Relaxed surfaces of SrTaBiCaO6 (R3)

Miller indices refer to the conventional cell with roughly a = 5.9 Å, c = 14.7 Å. A slab's termination, or an adsorbate's site, needn't be the most stable one. Unless it was free, the lattice is the bulk crystal's, which may come from another functional.

A (01-12) slab (3 Bi, 3 Ca, 18 O, 3 Sr and 3 Ta atoms), relaxed in r2SCAN with the first 10 atoms held:
30
Lattice="5.8549 0 0 0 5.9546 0 0 0 26.2952" pbc="T T F"
O 1.986 1.635 11.874
O 4.839 0.964 11.993
Ta 2.946 0 12.08
Ca 0.049 2.977 12.103
O 1.504 4.794 12.539
O 4.288 4.449 12.753
Bi 5.436 0 13.887
O 3.307 0.542 14.105
Sr 2.797 2.977 14.096
O 0.139 2.503 14.421
O 4.951 4.19 7.291
Ca 3.141 5.507 7.791
O 1.845 3.729 8.052
O 4.549 1.457 8.229
Ta 0.087 2.923 8.167
O 1.405 1.224 8.451
Bi 2.935 2.222 9.581
O 5.641 3.416 9.903
O 3.171 5.799 10.123
Sr 0.024 5.874 10.094
O 4.887 4.717 15.862
O 1.861 3.91 16.129
Ca 2.759 0.08 16.287
Ta 5.768 2.945 16.298
O 4.149 2 16.676
O 0.998 1.38 16.787
Bi 2.461 3.304 18.109
Sr 5.423 5.908 18.109
O 0.266 3.621 18.192
O 3.081 5.266 18.397

A (01-12) slab (6 Bi, 6 Ca, 36 O, 6 Sr and 6 Ta atoms), relaxed in r2SCAN with the first 24 atoms held:
60
Lattice="5.9546 0 0 0 11.7097 0 0 0 27.9227" pbc="T T F"
O 3.519 5.374 11.558
O 3.519 11.229 11.558
O 5.481 2.688 11.874
O 5.481 8.543 11.874
O 1.635 3.869 13.502
O 1.635 9.724 13.502
O 0.964 1.016 13.62
O 0.964 6.871 13.62
Ta 0 2.909 13.708
Ca 2.977 5.806 13.73
Ta 0 8.764 13.708
Ca 2.977 11.661 13.73
O 4.794 4.351 14.166
O 4.794 10.206 14.166
O 4.449 1.567 14.38
O 4.449 7.422 14.38
Bi 0 0.419 15.514
Bi 0 6.274 15.514
O 0.542 2.548 15.732
Sr 2.977 3.057 15.724
O 0.542 8.402 15.732
Sr 2.977 8.912 15.724
O 2.503 5.716 16.048
O 2.503 11.571 16.048
O 2.743 11.508 7.407
Ca 0.058 2.716 9.045
Ta 2.982 11.499 9.13
O 4.131 3.955 9.301
O 4.603 6.708 9.389
Ca 0.065 8.503 9.371
O 4.229 9.908 9.428
O 4.383 1.156 9.519
O 1.668 1.231 9.749
Ta 3.116 5.667 9.798
O 1.597 4.195 9.857
O 1.708 6.942 9.867
O 1.567 10.188 9.908
Bi 3.091 2.661 10.71
Sr 5.937 0.014 11.242
Bi 3.117 9.214 11.156
Sr 0.099 5.613 11.349
Ca 5.847 2.933 17.761
O 4.378 7.032 17.796
Ca 5.943 8.875 17.795
Ta 2.796 0.058 17.912
O 3.733 3.969 17.855
Ta 2.861 5.957 17.915
O 3.926 9.996 17.885
O 4.434 1.129 18.023
O 1.555 7.223 18.34
O 1.362 10.511 18.385
O 1.654 1.557 18.511
O 1.177 4.483 18.872
Bi 2.794 3.405 19.637
Sr 5.736 11.56 19.735
Sr 5.716 6.42 19.839
Bi 3.224 9.267 19.796
O 3.467 5.49 19.901
O 5.274 8.903 20.138
O 3.327 11.34 20.089

A (10-14) slab (4 Bi, 4 Ca, 24 O, 4 Sr and 4 Ta atoms), relaxed in r2SCAN with the first 16 atoms held:
40
Lattice="5.9546 0 0 0 8.3509 0 0 0 26.9678" pbc="T T F"
O 5.413 4.362 11.574
O 0.474 0.509 11.808
Ta 0 2.347 11.984
Ca 0 6.544 11.953
Sr 2.977 4.366 12.084
Bi 2.977 8.339 12.378
O 4.32 2.164 12.949
O 2.013 6.46 13.02
O 1.161 2.84 13.415
O 4.483 7.233 13.553
O 2.435 0.257 14.501
O 3.451 4.755 14.734
Ca 2.977 2.439 14.88
Ta 2.977 6.593 14.911
Sr 0 0.261 15.011
Bi 0 4.234 15.305
O 4.403 6.86 7.925
O 2.361 0.084 8.92
Ca 2.951 2.291 9.229
Ta 3.095 6.62 9.173
Sr 5.945 8.322 9.237
O 3.485 4.626 9.313
Bi 5.801 4.251 9.471
O 1.157 6.146 9.836
O 4.962 2.14 10.057
O 1.447 2.97 10.636
O 4.109 7.009 10.688
O 1.324 6.455 15.846
O 5.034 2.357 15.865
O 4.066 7.219 16.414
O 1.531 3.191 16.463
O 0.636 0.54 17.47
O 5.395 4.467 17.485
Ca 0.101 6.597 17.786
Ta 0.013 2.457 17.858
Bi 2.747 0.096 17.977
Sr 2.948 4.187 18.274
O 4.333 2.125 18.66
O 2.178 6.638 18.74
O 1.215 2.791 19.175

A (01-15) slab (10 Bi, 10 Ca, 60 O, 10 Sr and 10 Ta atoms), relaxed in r2SCAN with the first 38 atoms held:
100
Lattice="10.2564 0 0 -3.4571 11.3964 0 0 0 27.8503" pbc="T T F"
Ta 3.295 1 11.756
Ta 1.567 6.698 11.756
Bi 8.174 5.591 11.959
Bi 6.445 11.289 11.959
O 4.691 2.43 12.482
O 2.962 8.129 12.482
O 9.441 2.369 12.68
O 7.713 8.067 12.68
O 2.893 5.526 12.935
O 1.164 11.224 12.935
Ca 4.984 4.623 13.034
Ca 3.255 10.321 13.034
Sr 1.482 3.561 13.517
Sr -0.247 9.259 13.517
O 2.627 1.363 13.741
O 7.144 3.875 13.651
O 0.899 7.062 13.741
O 5.416 9.574 13.651
O 7.268 0.992 14.047
O 5.539 6.69 14.047
Ta 8.366 2.538 14.246
Ta 6.638 8.236 14.246
Bi 4.717 1.431 14.45
Bi 2.988 7.129 14.45
O -0.495 3.969 14.972
O -2.224 9.667 14.972
O 4.255 3.907 15.17
O 2.527 9.605 15.17
O 9.692 1.366 15.425
O 7.963 7.064 15.425
Ca 1.527 0.463 15.524
Ca -0.202 6.161 15.524
Sr 6.553 5.099 16.007
Sr 4.824 10.797 16.007
O 1.959 5.414 16.141
O 0.23 11.112 16.141
O 7.698 2.902 16.231
O 5.97 8.6 16.231
O 7.738 5.071 7.708
O 1.224 7.731 7.938
O 3.192 2.227 7.955
Ca 3.406 7.235 8.141
Ca 5.298 1.591 8.19
O 7.271 0.524 8.313
Sr -0.395 5.931 8.402
O 0.986 3.981 8.725
Sr 1.774 0.531 8.835
O 5.248 6.223 8.787
O -0.869 9.722 8.784
O 4.121 9.154 8.975
O 5.804 3.393 9.233
Ta 6.7 5.098 9.201
Bi 2.942 3.778 9.307
Bi 1.069 9.268 9.297
Ta 4.732 10.846 9.476
O 9.748 0.787 9.865
O 8.039 6.599 9.99
O 4.267 0.746 10.183
O 2.636 6.65 10.218
O 8.175 4.038 10.439
Ca -0.116 3.09 10.476
Ca -1.956 8.742 10.514
O 6.227 9.702 10.522
O 2.136 2.384 10.982
Sr 4.934 7.558 11.037
O 0.324 8.112 11.085
O 3.991 11.27 11.125
Sr 6.715 2.262 11.227
O 6.121 5.422 11.317
O 0.508 5.148 11.534
O -1.51 10.998 11.556
O 1.999 2.518 16.466
O 0.358 8.235 16.528
Ta 3.206 3.995 16.798
Ta 1.409 9.764 16.762
Bi -0.392 2.993 16.927
Bi -2.218 8.645 16.95
O -1.029 5.322 17.485
O -2.807 11.112 17.513
O 4.628 5.4 17.554
O 2.957 11.312 17.577
O 4.423 2.704 17.813
O 2.826 8.657 17.925
Ca 6.652 2.218 18.105
Ca 4.923 7.683 18.26
Sr 2.923 0.879 18.511
O 7.115 7.023 18.496
O 8.788 1.379 18.645
O 2.413 4.303 18.68
Sr 1.409 6.543 18.719
O 0.824 10.221 18.666
Ta 8.261 5.639 19.05
Ta 6.454 11.372 19.071
O 5.315 9.852 19.225
O 7.212 4.125 19.313
Bi 2.91 10.188 19.355
Bi 4.272 4.765 19.612
O 3.635 6.686 19.864
O -0.646 6.163 20.143
O 1.016 0.442 20.167
